Relaxed surfaces of Ti5B8Hg (P-6m2)

Miller indices refer to the conventional cell with roughly a = 3.0 Å, c = 17.5 Å. A slab's termination, or an adsorbate's site, needn't be the most stable one. Unless it was free, the lattice is the bulk crystal's, which may come from another functional.

A (0001) slab (8 B, 1 Hg and 5 Ti atoms), relaxed in r2SCAN with the first 6 atoms held:
14
Lattice="3.0361 0 0 -1.5181 2.6294 0 0 0 29.8302" pbc="T T F"
Ti 0 0 12.888
B 1.518 0.876 14.5
B 0 1.753 14.503
Ti 0 0 16.11
B 1.518 0.876 17.72
B 0 1.753 17.718
Hg 0 1.753 7.368
Ti 0 0 9.744
B 1.518 0.876 11.267
B 0 1.753 11.275
Ti 0 0 19.33
B 1.518 0.876 20.949
B 0 1.753 20.949
Ti 0 0 22.475
